Relaxed structures from a DFT study of gaseous Mo(iPrCp)H2; name: dihydrido(isopropylcyclopentadienyl)molybdenum

They can include metastable forms and fragments. An ion may have rearranged or come apart. Learned potentials proposed many of the starting structures.

The neutral form of Mo(iPrCp)H2 (8 C, 13 H and 1 Mo atoms, quartet), relaxed in ωB97X-D3(BJ):
22
pbc="F F F"
Mo 0.422 1.563 1.145
C -1.534 0.661 0.166
C -0.491 -0.314 0.203
C 0.171 -0.994 -0.98
C -0.15 -0.289 -2.299
C 1.686 -1.121 -0.781
C -0.241 -0.613 1.589
C -1.09 0.19 2.384
C -1.863 1.005 1.502
H -1.961 1.105 -0.732
H -0.255 -2.013 -1.023
H 0.211 0.752 -2.28
H -1.232 -0.279 -2.505
H 0.342 -0.807 -3.137
H 1.938 -1.659 0.146
H 2.155 -0.124 -0.73
H 2.139 -1.67 -1.621
H 0.487 -1.333 1.961
H -1.126 0.207 3.473
H -2.604 1.746 1.805
H 1.984 1.49 1.93
H 1.01 2.495 -0.217

The cation of Mo(iPrCp)H2 (8 C, 13 H and 1 Mo atoms, charge +1, triplet), relaxed in ωB97X-D3(BJ):
22
pbc="F F F"
Mo 0.88 1.327 0.719
C -1.264 0.867 0.087
C -0.547 -0.344 0.26
C 0.035 -1.208 -0.844
C -0.96 -1.511 -1.964
C 1.287 -0.475 -1.372
C -0.143 -0.411 1.636
C -0.609 0.755 2.318
C -1.279 1.556 1.345
H -1.701 1.231 -0.843
H 0.358 -2.155 -0.385
H -1.286 -0.59 -2.473
H -1.852 -2.02 -1.569
H -0.5 -2.165 -2.719
H 2.018 -0.206 -0.559
H 1.014 0.423 -1.954
H 1.895 -1.11 -2.033
H 0.438 -1.221 2.083
H -0.512 0.968 3.382
H -1.751 2.522 1.536
H 1.969 1.83 2.041
H 2.51 1.936 1.308

The anion of Mo(iPrCp)H2 (8 C, 13 H and 1 Mo atoms, charge -1, quintet), relaxed in ωB97X-D3(BJ):
22
pbc="F F F"
Mo 0.452 1.75 1.084
C -1.547 0.564 0.225
C -0.465 -0.37 0.19
C 0.107 -1.038 -1.046
C -0.077 -0.178 -2.3
C 1.586 -1.398 -0.868
C -0.102 -0.643 1.543
C -0.915 0.152 2.396
C -1.817 0.893 1.581
H -2.068 0.973 -0.641
H -0.453 -1.983 -1.2
H 0.434 0.79 -2.166
H -1.141 0.021 -2.506
H 0.347 -0.685 -3.185
H 1.741 -2.077 -0.014
H 2.172 -0.482 -0.686
H 1.977 -1.9 -1.771
H 0.686 -1.32 1.872
H -0.86 0.185 3.485
H -2.573 1.596 1.933
H 0.852 3.044 2.265
H 1.664 2.109 -0.191
